Relaxed surfaces of NiMn7O16 (P2/m)

Miller indices refer to the conventional cell with roughly a = 8.8 Å, b = 5.7 Å, c = 4.4 Å, beta = 90.1°. A slab's termination, or an adsorbate's site, needn't be the most stable one. Unless it was free, the lattice is the bulk crystal's, which may come from another functional.

A (201) slab (42 Mn, 6 Ni and 96 O atoms), relaxed in r2SCAN:
144
Lattice="11.43 0 0 0 12.3592 0 0 0 22.9069" pbc="T T F"
O 2.859 6.194 7.131
O 8.574 6.194 7.131
O 2.857 12.336 7.149
O 8.572 12.336 7.149
O 5.714 6.18 7.174
O 11.429 6.18 7.174
O 0.001 12.352 7.211
O 5.716 12.352 7.211
O 1.465 1.886 8.192
O 4.238 1.888 8.172
O 7.18 1.886 8.192
O 9.953 1.888 8.172
O 1.464 4.277 8.171
O 4.24 4.277 8.158
O 7.179 4.277 8.171
O 9.955 4.277 8.158
O 1.455 8.09 8.175
O 4.263 8.086 8.192
O 7.17 8.09 8.175
O 9.978 8.086 8.192
O 1.456 10.436 8.166
O 4.262 10.437 8.178
O 7.171 10.436 8.166
O 9.977 10.437 8.178
Mn 5.701 3.082 8.297
Mn 11.416 3.082 8.297
Mn 1.411 6.178 8.289
Mn 4.297 6.202 8.29
Mn 7.126 6.178 8.289
Mn 10.012 6.202 8.29
Ni 0.004 9.263 8.317
Ni 5.719 9.263 8.317
Mn 1.422 12.346 8.315
Mn 4.294 12.321 8.314
Mn 7.137 12.346 8.315
Mn 10.009 12.321 8.314
Mn 2.858 3.084 8.477
Mn 8.573 3.084 8.477
Mn 2.852 9.264 8.476
Mn 8.567 9.264 8.476
O 0.005 6.171 9.537
O 5.72 6.171 9.537
O 2.856 6.184 9.559
O 8.571 6.184 9.559
O 0.002 12.34 9.565
O 2.86 12.328 9.567
O 5.717 12.34 9.565
O 8.575 12.328 9.567
O 2.87 3.082 10.243
O 8.585 3.082 10.243
O 0.012 9.28 10.247
O 2.848 9.292 10.242
O 5.727 9.28 10.247
O 8.563 9.292 10.242
O 5.712 3.094 10.266
O 11.427 3.094 10.266
O 1.426 1.202 11.429
O 4.295 1.202 11.44
O 7.141 1.202 11.429
O 10.01 1.202 11.44
Mn 1.38 3.079 11.439
Mn 7.095 3.079 11.439
O 4.293 7.394 11.44
O 10.008 7.394 11.44
Mn 4.338 9.287 11.415
Mn 10.053 9.287 11.415
Ni 0.004 0 11.453
Mn 2.858 0 11.453
Ni 5.719 0 11.453
Mn 8.573 0 11.453
Mn 4.338 3.073 11.492
Mn 10.053 3.073 11.492
O 1.426 4.964 11.452
O 4.293 4.966 11.467
O 7.141 4.964 11.452
O 10.008 4.966 11.467
Mn 0.005 6.18 11.453
Mn 2.865 6.18 11.453
Mn 5.72 6.18 11.453
Mn 8.58 6.18 11.453
O 1.426 7.395 11.455
O 7.141 7.395 11.455
Mn 1.38 9.28 11.467
Mn 7.095 9.28 11.467
O 1.426 11.157 11.478
O 4.295 11.158 11.467
O 7.141 11.157 11.478
O 10.01 11.158 11.467
O 5.712 9.266 12.641
O 11.427 9.266 12.641
O 0.012 3.079 12.66
O 2.848 3.067 12.665
O 5.727 3.079 12.66
O 8.563 3.067 12.665
O 2.87 9.277 12.664
O 8.585 9.277 12.664
O 0.002 0.019 13.342
O 2.86 0.031 13.34
O 5.717 0.019 13.342
O 8.575 0.031 13.34
O 2.856 6.175 13.348
O 8.571 6.175 13.348
O 0.005 6.188 13.37
O 5.72 6.188 13.37
Mn 2.852 3.096 14.431
Mn 8.567 3.096 14.431
Mn 2.858 9.275 14.43
Mn 8.573 9.275 14.43
Mn 1.422 0.013 14.592
Mn 4.294 0.038 14.593
Mn 7.137 0.013 14.592
Mn 10.009 0.038 14.593
Ni 0.004 3.096 14.59
Ni 5.719 3.096 14.59
Mn 1.411 6.182 14.618
Mn 4.297 6.157 14.617
Mn 7.126 6.182 14.618
Mn 10.012 6.157 14.617
Mn 5.701 9.278 14.61
Mn 11.416 9.278 14.61
O 1.456 1.923 14.741
O 4.262 1.922 14.729
O 7.171 1.923 14.741
O 9.977 1.922 14.729
O 1.455 4.269 14.732
O 4.263 4.273 14.715
O 7.17 4.269 14.732
O 9.978 4.273 14.715
O 1.464 8.082 14.736
O 4.24 8.083 14.749
O 7.179 8.082 14.736
O 9.955 8.083 14.749
O 1.465 10.473 14.715
O 4.238 10.471 14.735
O 7.18 10.473 14.715
O 9.953 10.471 14.735
O 0.001 0.007 15.696
O 5.716 0.007 15.696
O 5.714 6.179 15.733
O 11.429 6.179 15.733
O 2.857 0.023 15.758
O 8.572 0.023 15.758
O 2.859 6.165 15.776
O 8.574 6.165 15.776

A (201) slab with NH3 added as an adsorbate (3 H, 42 Mn, 1 N, 6 Ni and 96 O atoms, net moment 2 μB), relaxed in r2SCAN with the first 88 atoms held:
148
Lattice="11.43 0 0 0 12.3592 0 0 0 22.9069" pbc="T T F"
O 2.859 6.194 5.881
O 5.714 6.18 5.924
O 8.574 6.194 5.881
O 11.429 6.18 5.924
O 2.857 12.336 5.899
O 8.572 12.336 5.899
O 0.001 12.352 5.961
O 5.716 12.352 5.961
O 1.465 1.886 6.942
O 4.238 1.888 6.922
O 7.18 1.886 6.942
O 9.953 1.888 6.922
O 1.464 4.277 6.921
O 4.24 4.277 6.908
O 7.179 4.277 6.921
O 9.955 4.277 6.908
O 1.455 8.09 6.925
O 4.263 8.086 6.942
O 7.17 8.09 6.925
O 9.978 8.086 6.942
O 1.456 10.436 6.916
O 4.262 10.437 6.928
O 7.171 10.436 6.916
O 9.977 10.437 6.928
Mn 5.701 3.082 7.047
Mn 11.416 3.082 7.047
Mn 1.411 6.178 7.039
Mn 4.297 6.202 7.04
Mn 7.126 6.178 7.039
Mn 10.012 6.202 7.04
Ni 0.004 9.263 7.067
Ni 5.719 9.263 7.067
Mn 1.422 12.346 7.065
Mn 4.294 12.321 7.064
Mn 7.137 12.346 7.065
Mn 10.009 12.321 7.064
Mn 2.858 3.084 7.227
Mn 8.573 3.084 7.227
Mn 2.852 9.264 7.226
Mn 8.567 9.264 7.226
O 0.005 6.171 8.287
O 2.856 6.184 8.309
O 5.72 6.171 8.287
O 8.571 6.184 8.309
O 0.002 12.34 8.315
O 2.86 12.328 8.317
O 5.717 12.34 8.315
O 8.575 12.328 8.317
O 2.87 3.082 8.993
O 5.712 3.094 9.016
O 8.585 3.082 8.993
O 11.427 3.094 9.016
O 0.012 9.28 8.997
O 2.848 9.292 8.992
O 5.727 9.28 8.997
O 8.563 9.292 8.992
Ni 0.004 0 10.203
Mn 2.858 0 10.203
Ni 5.719 0 10.203
Mn 8.573 0 10.203
O 1.426 1.202 10.179
O 4.295 1.202 10.19
O 7.141 1.202 10.179
O 10.01 1.202 10.19
Mn 1.38 3.079 10.189
Mn 4.338 3.073 10.242
Mn 7.095 3.079 10.189
Mn 10.053 3.073 10.242
O 1.426 4.964 10.202
O 4.293 4.966 10.217
O 7.141 4.964 10.202
O 10.008 4.966 10.217
Mn 0.005 6.18 10.203
Mn 2.865 6.18 10.203
Mn 5.72 6.18 10.203
Mn 8.58 6.18 10.203
O 1.426 7.395 10.205
O 4.293 7.394 10.19
O 7.141 7.395 10.205
O 10.008 7.394 10.19
Mn 1.38 9.28 10.217
Mn 4.338 9.287 10.165
Mn 7.095 9.28 10.217
Mn 10.053 9.287 10.165
O 1.426 11.157 10.228
O 4.295 11.158 10.217
O 7.141 11.157 10.228
O 10.01 11.158 10.217
O 0.01 3.08 11.406
O 2.85 3.068 11.42
O 5.726 3.081 11.409
O 8.562 3.069 11.413
O 0.003 9.263 11.436
O 2.858 9.282 11.39
O 5.716 9.272 11.433
O 8.597 9.281 11.384
O 2.857 0.036 12.088
O 5.732 0.03 12.075
O 8.575 0.038 12.07
O 11.411 0.028 12.075
O 2.853 6.163 12.091
O 5.74 6.164 12.096
O 8.572 6.162 12.078
O 11.412 6.177 12.097
Mn 8.583 9.276 13.143
Mn 2.851 3.095 13.196
Mn 8.563 3.096 13.181
Mn 0 9.277 13.223
Mn 2.85 9.276 13.153
Mn 7.129 0.034 13.315
Mn 10.017 0.05 13.322
Ni 0.003 3.096 13.334
Ni 5.706 3.095 13.337
Mn 7.118 6.159 13.336
Mn 5.699 9.271 13.338
Mn 1.449 0.04 13.37
Mn 4.26 0.042 13.367
Mn 10.023 6.145 13.35
Mn 1.436 6.156 13.389
Mn 4.261 6.151 13.381
O 1.424 8.102 13.436
O 4.25 8.097 13.384
O 7.181 8.091 13.391
O 9.997 8.099 13.44
O 4.252 10.448 13.406
O 1.426 10.453 13.423
O 7.178 10.456 13.404
O 9.995 10.455 13.427
O 1.449 1.931 13.493
O 4.256 1.923 13.505
O 7.167 1.921 13.492
O 9.972 1.925 13.478
O 1.447 4.262 13.484
O 4.258 4.269 13.499
O 7.164 4.271 13.493
O 9.974 4.271 13.466
O 11.412 0.009 14.439
O 5.731 12.33 14.443
O 2.853 6.199 14.523
O 5.727 6.239 14.488
O 8.578 6.218 14.489
O 11.411 6.18 14.477
O 8.574 12.336 14.472
O 2.853 12.351 14.515
N 5.709 9.134 15.349
H 5.7 8.128 15.538
H 4.892 9.586 15.745
H 6.537 9.57 15.74

A (201) slab with NH3 added as an adsorbate (3 H, 42 Mn, 1 N, 6 Ni and 96 O atoms), relaxed in r2SCAN with the first 88 atoms held:
148
Lattice="11.43 0 0 0 12.3592 0 0 0 22.9069" pbc="T T F"
O 2.859 6.194 5.881
O 5.714 6.18 5.924
O 8.574 6.194 5.881
O 11.429 6.18 5.924
O 2.857 12.336 5.899
O 8.572 12.336 5.899
O 0.001 12.352 5.961
O 5.716 12.352 5.961
O 1.465 1.886 6.942
O 4.238 1.888 6.922
O 7.18 1.886 6.942
O 9.953 1.888 6.922
O 1.464 4.277 6.921
O 4.24 4.277 6.908
O 7.179 4.277 6.921
O 9.955 4.277 6.908
O 1.455 8.09 6.925
O 4.263 8.086 6.942
O 7.17 8.09 6.925
O 9.978 8.086 6.942
O 1.456 10.436 6.916
O 4.262 10.437 6.928
O 7.171 10.436 6.916
O 9.977 10.437 6.928
Mn 5.701 3.082 7.047
Mn 11.416 3.082 7.047
Mn 1.411 6.178 7.039
Mn 4.297 6.202 7.04
Mn 7.126 6.178 7.039
Mn 10.012 6.202 7.04
Ni 0.004 9.263 7.067
Ni 5.719 9.263 7.067
Mn 1.422 12.346 7.065
Mn 4.294 12.321 7.064
Mn 7.137 12.346 7.065
Mn 10.009 12.321 7.064
Mn 2.858 3.084 7.227
Mn 8.573 3.084 7.227
Mn 2.852 9.264 7.226
Mn 8.567 9.264 7.226
O 0.005 6.171 8.287
O 2.856 6.184 8.309
O 5.72 6.171 8.287
O 8.571 6.184 8.309
O 0.002 12.34 8.315
O 2.86 12.328 8.317
O 5.717 12.34 8.315
O 8.575 12.328 8.317
O 2.87 3.082 8.993
O 5.712 3.094 9.016
O 8.585 3.082 8.993
O 11.427 3.094 9.016
O 0.012 9.28 8.997
O 2.848 9.292 8.992
O 5.727 9.28 8.997
O 8.563 9.292 8.992
Ni 0.004 0 10.203
Mn 2.858 0 10.203
Ni 5.719 0 10.203
Mn 8.573 0 10.203
O 1.426 1.202 10.179
O 4.295 1.202 10.19
O 7.141 1.202 10.179
O 10.01 1.202 10.19
Mn 1.38 3.079 10.189
Mn 4.338 3.073 10.242
Mn 7.095 3.079 10.189
Mn 10.053 3.073 10.242
O 1.426 4.964 10.202
O 4.293 4.966 10.217
O 7.141 4.964 10.202
O 10.008 4.966 10.217
Mn 0.005 6.18 10.203
Mn 2.865 6.18 10.203
Mn 5.72 6.18 10.203
Mn 8.58 6.18 10.203
O 1.426 7.395 10.205
O 4.293 7.394 10.19
O 7.141 7.395 10.205
O 10.008 7.394 10.19
Mn 1.38 9.28 10.217
Mn 4.338 9.287 10.165
Mn 7.095 9.28 10.217
Mn 10.053 9.287 10.165
O 1.426 11.157 10.228
O 4.295 11.158 10.217
O 7.141 11.157 10.228
O 10.01 11.158 10.217
O 2.853 3.069 11.396
O 5.727 3.08 11.405
O 8.558 3.069 11.391
O 2.879 9.277 11.412
O 5.717 9.26 11.442
O 8.574 9.277 11.411
O 11.427 9.266 11.386
O 0.013 3.086 11.453
O 2.862 0.011 12.089
O 5.734 0.023 12.076
O 8.573 0.012 12.071
O 2.859 6.182 12.093
O 5.741 6.175 12.095
O 8.571 6.182 12.078
O 11.416 6.201 12.099
O 11.415 12.352 12.078
Mn 8.546 3.092 13.147
Mn 2.876 3.092 13.158
Mn 2.856 9.271 13.189
Mn 5.694 9.272 13.226
Mn 8.572 9.271 13.179
Mn 7.124 0.02 13.323
Mn 10.014 0.018 13.31
Ni 0.009 3.085 13.344
Ni 5.712 3.091 13.326
Mn 7.111 6.166 13.347
Mn 10.021 6.167 13.34
Mn 1.458 0.004 13.366
Mn 4.266 0.038 13.372
O 1.473 1.918 13.42
O 9.958 1.914 13.399
O 1.468 4.259 13.438
O 9.965 4.265 13.412
Mn 4.269 6.147 13.39
Mn 1.445 6.18 13.387
O 7.137 8.096 13.449
Mn 11.425 9.272 13.368
O 4.286 10.449 13.445
O 7.138 10.45 13.428
O 4.261 1.924 13.482
O 7.17 1.92 13.47
O 4.263 4.26 13.472
O 7.168 4.264 13.467
O 1.471 8.086 13.498
O 4.287 8.096 13.457
O 9.946 8.082 13.501
O 1.47 10.46 13.487
O 9.947 10.463 13.491
O 5.732 0.014 14.442
O 2.859 0.036 14.517
O 8.562 0.023 14.475
O 11.412 0.052 14.458
O 2.859 6.141 14.527
O 11.413 6.15 14.483
O 5.728 6.166 14.477
O 8.567 6.15 14.495
N 0.009 2.987 15.236
H 0.004 1.984 15.441
H 0.847 3.449 15.577
H 10.617 3.465 15.592

A (201) slab (42 Mn, 6 Ni and 96 O atoms, net moment 2 μB), relaxed in r2SCAN with the first 88 atoms held:
144
Lattice="11.43 0 0 0 12.3592 0 0 0 22.9069" pbc="T T F"
O 2.859 6.194 5.881
O 5.714 6.18 5.924
O 8.574 6.194 5.881
O 11.429 6.18 5.924
O 2.857 12.336 5.899
O 8.572 12.336 5.899
O 0.001 12.352 5.961
O 5.716 12.352 5.961
O 1.465 1.886 6.942
O 4.238 1.888 6.922
O 7.18 1.886 6.942
O 9.953 1.888 6.922
O 1.464 4.277 6.921
O 4.24 4.277 6.908
O 7.179 4.277 6.921
O 9.955 4.277 6.908
O 1.455 8.09 6.925
O 4.263 8.086 6.942
O 7.17 8.09 6.925
O 9.978 8.086 6.942
O 1.456 10.436 6.916
O 4.262 10.437 6.928
O 7.171 10.436 6.916
O 9.977 10.437 6.928
Mn 5.701 3.082 7.047
Mn 11.416 3.082 7.047
Mn 1.411 6.178 7.039
Mn 4.297 6.202 7.04
Mn 7.126 6.178 7.039
Mn 10.012 6.202 7.04
Ni 0.004 9.263 7.067
Ni 5.719 9.263 7.067
Mn 1.422 12.346 7.065
Mn 4.294 12.321 7.064
Mn 7.137 12.346 7.065
Mn 10.009 12.321 7.064
Mn 2.858 3.084 7.227
Mn 8.573 3.084 7.227
Mn 2.852 9.264 7.226
Mn 8.567 9.264 7.226
O 0.005 6.171 8.287
O 2.856 6.184 8.309
O 5.72 6.171 8.287
O 8.571 6.184 8.309
O 0.002 12.34 8.315
O 2.86 12.328 8.317
O 5.717 12.34 8.315
O 8.575 12.328 8.317
O 2.87 3.082 8.993
O 5.712 3.094 9.016
O 8.585 3.082 8.993
O 11.427 3.094 9.016
O 0.012 9.28 8.997
O 2.848 9.292 8.992
O 5.727 9.28 8.997
O 8.563 9.292 8.992
Ni 0.004 0 10.203
Mn 2.858 0 10.203
Ni 5.719 0 10.203
Mn 8.573 0 10.203
O 1.426 1.202 10.179
O 4.295 1.202 10.19
O 7.141 1.202 10.179
O 10.01 1.202 10.19
Mn 1.38 3.079 10.189
Mn 4.338 3.073 10.242
Mn 7.095 3.079 10.189
Mn 10.053 3.073 10.242
O 1.426 4.964 10.202
O 4.293 4.966 10.217
O 7.141 4.964 10.202
O 10.008 4.966 10.217
Mn 0.005 6.18 10.203
Mn 2.865 6.18 10.203
Mn 5.72 6.18 10.203
Mn 8.58 6.18 10.203
O 1.426 7.395 10.205
O 4.293 7.394 10.19
O 7.141 7.395 10.205
O 10.008 7.394 10.19
Mn 1.38 9.28 10.217
Mn 4.338 9.287 10.165
Mn 7.095 9.28 10.217
Mn 10.053 9.287 10.165
O 1.426 11.157 10.228
O 4.295 11.158 10.217
O 7.141 11.157 10.228
O 10.01 11.158 10.217
O 0.01 3.082 11.406
O 2.849 3.068 11.415
O 5.727 3.082 11.408
O 8.562 3.069 11.411
O 0.002 9.261 11.44
O 2.858 9.277 11.412
O 5.714 9.264 11.387
O 8.597 9.276 11.404
O 2.857 0.033 12.089
O 5.726 0.015 12.081
O 8.576 0.031 12.075
O 11.418 0.03 12.076
O 2.854 6.175 12.093
O 5.724 6.191 12.111
O 8.573 6.179 12.089
O 11.428 6.179 12.106
Mn 2.853 3.093 13.187
Mn 8.562 3.096 13.178
Mn 0 9.28 13.224
Mn 2.866 9.279 13.183
Mn 8.575 9.277 13.174
Mn 7.131 0.023 13.323
Mn 10.018 0.047 13.322
Ni 0.001 3.099 13.334
Ni 5.711 3.097 13.337
Mn 1.444 0.038 13.368
Mn 4.261 0.036 13.37
Mn 1.424 6.161 13.379
Mn 4.273 6.157 13.38
Mn 7.12 6.174 13.356
Mn 10.021 6.153 13.354
O 1.418 8.1 13.441
Mn 5.705 9.277 13.364
O 1.42 10.455 13.427
O 10.002 10.458 13.433
O 1.448 1.935 13.486
O 4.259 1.927 13.488
O 7.168 1.924 13.486
O 9.973 1.927 13.472
O 1.449 4.267 13.473
O 4.259 4.274 13.47
O 7.166 4.273 13.478
O 9.974 4.275 13.459
O 4.238 8.091 13.485
O 7.193 8.086 13.488
O 10.004 8.096 13.454
O 4.237 10.46 13.468
O 7.195 10.469 13.464
O 11.42 0.019 14.438
O 5.723 12.357 14.435
O 2.842 0.012 14.504
O 8.583 0.014 14.484
O 2.843 6.191 14.509
O 5.714 6.189 14.476
O 8.584 6.177 14.513
O 11.424 6.171 14.477

A (201) slab (42 Mn, 6 Ni and 96 O atoms, net moment 2 μB), relaxed in HSE06+D4 with the first 88 atoms held:
144
Lattice="11.43 0 0 0 12.3592 0 0 0 22.9069" pbc="T T F"
O 2.859 6.194 5.881
O 5.714 6.18 5.924
O 8.574 6.194 5.881
O 11.429 6.18 5.924
O 2.857 12.336 5.899
O 8.572 12.336 5.899
O 0.001 12.352 5.961
O 5.716 12.352 5.961
O 1.465 1.886 6.942
O 4.238 1.888 6.922
O 7.18 1.886 6.942
O 9.953 1.888 6.922
O 1.464 4.277 6.921
O 4.24 4.277 6.908
O 7.179 4.277 6.921
O 9.955 4.277 6.908
O 1.455 8.09 6.925
O 4.263 8.086 6.942
O 7.17 8.09 6.925
O 9.978 8.086 6.942
O 1.456 10.436 6.916
O 4.262 10.437 6.928
O 7.171 10.436 6.916
O 9.977 10.437 6.928
Mn 5.701 3.082 7.047
Mn 11.416 3.082 7.047
Mn 1.411 6.178 7.039
Mn 4.297 6.202 7.04
Mn 7.126 6.178 7.039
Mn 10.012 6.202 7.04
Ni 0.004 9.263 7.067
Ni 5.719 9.263 7.067
Mn 1.422 12.346 7.065
Mn 4.294 12.321 7.064
Mn 7.137 12.346 7.065
Mn 10.009 12.321 7.064
Mn 2.858 3.084 7.227
Mn 8.573 3.084 7.227
Mn 2.852 9.264 7.226
Mn 8.567 9.264 7.226
O 0.005 6.171 8.287
O 2.856 6.184 8.309
O 5.72 6.171 8.287
O 8.571 6.184 8.309
O 0.002 12.34 8.315
O 2.86 12.328 8.317
O 5.717 12.34 8.315
O 8.575 12.328 8.317
O 2.87 3.082 8.993
O 5.712 3.094 9.016
O 8.585 3.082 8.993
O 11.427 3.094 9.016
O 0.012 9.28 8.997
O 2.848 9.292 8.992
O 5.727 9.28 8.997
O 8.563 9.292 8.992
Ni 0.004 0 10.203
Mn 2.858 0 10.203
Ni 5.719 0 10.203
Mn 8.573 0 10.203
O 1.426 1.202 10.179
O 4.295 1.202 10.19
O 7.141 1.202 10.179
O 10.01 1.202 10.19
Mn 1.38 3.079 10.189
Mn 4.338 3.073 10.242
Mn 7.095 3.079 10.189
Mn 10.053 3.073 10.242
O 1.426 4.964 10.202
O 4.293 4.966 10.217
O 7.141 4.964 10.202
O 10.008 4.966 10.217
Mn 0.005 6.18 10.203
Mn 2.865 6.18 10.203
Mn 5.72 6.18 10.203
Mn 8.58 6.18 10.203
O 1.426 7.395 10.205
O 4.293 7.394 10.19
O 7.141 7.395 10.205
O 10.008 7.394 10.19
Mn 1.38 9.28 10.217
Mn 4.338 9.287 10.165
Mn 7.095 9.28 10.217
Mn 10.053 9.287 10.165
O 1.426 11.157 10.228
O 4.295 11.158 10.217
O 7.141 11.157 10.228
O 10.01 11.158 10.217
O 0.013 3.087 11.383
O 2.848 3.073 11.405
O 5.729 3.086 11.383
O 8.562 3.074 11.404
O 0 9.257 11.424
O 2.856 9.274 11.395
O 5.71 9.261 11.352
O 8.596 9.273 11.391
O 0.011 0.03 12.04
O 5.706 0.01 12.047
O 2.857 0.032 12.065
O 8.574 0.029 12.058
O 0.004 6.173 12.088
O 2.855 6.176 12.085
O 5.723 6.195 12.097
O 8.576 6.178 12.085
Mn 2.856 3.089 13.165
Mn 8.56 3.096 13.157
Mn 0.008 9.277 13.2
Mn 2.871 9.28 13.156
Mn 8.577 9.275 13.15
Mn 1.471 0.044 13.338
Mn 4.24 0.027 13.341
Mn 7.08 0.025 13.273
Mn 10.069 0.049 13.269
Ni 0.003 3.109 13.326
Ni 5.708 3.104 13.327
Mn 1.386 6.161 13.315
Mn 4.318 6.161 13.317
Mn 7.111 6.172 13.32
Mn 10.038 6.157 13.313
O 4.258 1.943 13.447
O 7.161 1.931 13.446
O 9.978 1.936 13.436
O 1.453 1.952 13.448
O 1.453 4.28 13.448
O 4.261 4.284 13.437
O 7.168 4.276 13.446
O 9.969 4.278 13.435
O 1.423 8.09 13.405
O 10.006 8.092 13.418
Mn 5.71 9.269 13.386
O 1.424 10.437 13.387
O 4.228 10.445 13.432
O 10.015 10.444 13.394
O 7.209 10.46 13.443
O 4.224 8.075 13.469
O 7.213 8.078 13.468
O 0.005 0.022 14.395
O 5.718 6.194 14.441
O 11.427 6.174 14.441
O 5.71 12.349 14.397
O 2.846 0.018 14.473
O 8.579 0.019 14.5
O 2.847 6.18 14.535
O 8.585 6.17 14.537

A (201) slab with NH3 added as an adsorbate (3 H, 42 Mn, 1 N, 6 Ni and 96 O atoms, net moment 2 μB), relaxed in HSE06+D4 with the first 88 atoms held:
148
Lattice="11.43 0 0 0 12.3592 0 0 0 22.9069" pbc="T T F"
O 2.859 6.194 5.881
O 5.714 6.18 5.924
O 8.574 6.194 5.881
O 11.429 6.18 5.924
O 2.857 12.336 5.899
O 8.572 12.336 5.899
O 0.001 12.352 5.961
O 5.716 12.352 5.961
O 1.465 1.886 6.942
O 4.238 1.888 6.922
O 7.18 1.886 6.942
O 9.953 1.888 6.922
O 1.464 4.277 6.921
O 4.24 4.277 6.908
O 7.179 4.277 6.921
O 9.955 4.277 6.908
O 1.455 8.09 6.925
O 4.263 8.086 6.942
O 7.17 8.09 6.925
O 9.978 8.086 6.942
O 1.456 10.436 6.916
O 4.262 10.437 6.928
O 7.171 10.436 6.916
O 9.977 10.437 6.928
Mn 5.701 3.082 7.047
Mn 11.416 3.082 7.047
Mn 1.411 6.178 7.039
Mn 4.297 6.202 7.04
Mn 7.126 6.178 7.039
Mn 10.012 6.202 7.04
Ni 0.004 9.263 7.067
Ni 5.719 9.263 7.067
Mn 1.422 12.346 7.065
Mn 4.294 12.321 7.064
Mn 7.137 12.346 7.065
Mn 10.009 12.321 7.064
Mn 2.858 3.084 7.227
Mn 8.573 3.084 7.227
Mn 2.852 9.264 7.226
Mn 8.567 9.264 7.226
O 0.005 6.171 8.287
O 2.856 6.184 8.309
O 5.72 6.171 8.287
O 8.571 6.184 8.309
O 0.002 12.34 8.315
O 2.86 12.328 8.317
O 5.717 12.34 8.315
O 8.575 12.328 8.317
O 2.87 3.082 8.993
O 5.712 3.094 9.016
O 8.585 3.082 8.993
O 11.427 3.094 9.016
O 0.012 9.28 8.997
O 2.848 9.292 8.992
O 5.727 9.28 8.997
O 8.563 9.292 8.992
Ni 0.004 0 10.203
Mn 2.858 0 10.203
Ni 5.719 0 10.203
Mn 8.573 0 10.203
O 1.426 1.202 10.179
O 4.295 1.202 10.19
O 7.141 1.202 10.179
O 10.01 1.202 10.19
Mn 1.38 3.079 10.189
Mn 4.338 3.073 10.242
Mn 7.095 3.079 10.189
Mn 10.053 3.073 10.242
O 1.426 4.964 10.202
O 4.293 4.966 10.217
O 7.141 4.964 10.202
O 10.008 4.966 10.217
Mn 0.005 6.18 10.203
Mn 2.865 6.18 10.203
Mn 5.72 6.18 10.203
Mn 8.58 6.18 10.203
O 1.426 7.395 10.205
O 4.293 7.394 10.19
O 7.141 7.395 10.205
O 10.008 7.394 10.19
Mn 1.38 9.28 10.217
Mn 4.338 9.287 10.165
Mn 7.095 9.28 10.217
Mn 10.053 9.287 10.165
O 1.426 11.157 10.228
O 4.295 11.158 10.217
O 7.141 11.157 10.228
O 10.01 11.158 10.217
O 0.012 3.078 11.381
O 2.849 3.067 11.408
O 5.729 3.079 11.383
O 8.561 3.068 11.407
O -0.001 9.266 11.419
O 2.857 9.284 11.373
O 5.715 9.275 11.412
O 8.596 9.283 11.372
O 0.011 0.029 12.043
O 5.706 0.027 12.044
O 2.858 0.035 12.064
O 8.573 0.031 12.058
O 0.014 6.173 12.074
O 2.856 6.162 12.072
O 5.715 6.165 12.072
O 8.571 6.165 12.07
Mn 2.852 9.276 13.125
Mn 8.584 9.276 13.119
Mn 2.851 3.094 13.173
Mn 8.563 3.095 13.16
Mn 0.009 9.278 13.194
Mn 1.47 0.043 13.337
Mn 4.242 0.043 13.335
Mn 7.076 0.036 13.266
Mn 10.07 0.049 13.27
Ni 0.008 3.095 13.324
Ni 5.702 3.094 13.326
Mn 10.079 6.143 13.304
Mn 7.07 6.156 13.293
O 4.247 8.105 13.342
Mn 5.695 9.27 13.31
O 9.975 1.927 13.442
O 1.452 4.255 13.448
O 9.979 4.265 13.441
Mn 4.241 6.149 13.351
Mn 1.463 6.151 13.359
O 1.427 8.111 13.386
O 7.184 8.097 13.364
O 10.004 8.107 13.407
O 1.428 10.443 13.375
O 4.25 10.438 13.371
O 7.181 10.448 13.383
O 10.001 10.448 13.392
O 1.454 1.936 13.451
O 4.257 1.93 13.456
O 7.163 1.923 13.454
O 4.259 4.262 13.455
O 7.159 4.268 13.461
O 0.003 0.008 14.4
O 0.008 6.182 14.443
O 5.711 12.33 14.405
O 2.858 6.204 14.488
O 5.706 6.245 14.453
O 8.57 6.211 14.524
O 2.855 12.348 14.473
O 8.571 12.341 14.499
N 5.693 9.116 15.3
H 5.692 8.106 15.475
H 4.871 9.558 15.692
H 6.512 9.556 15.702
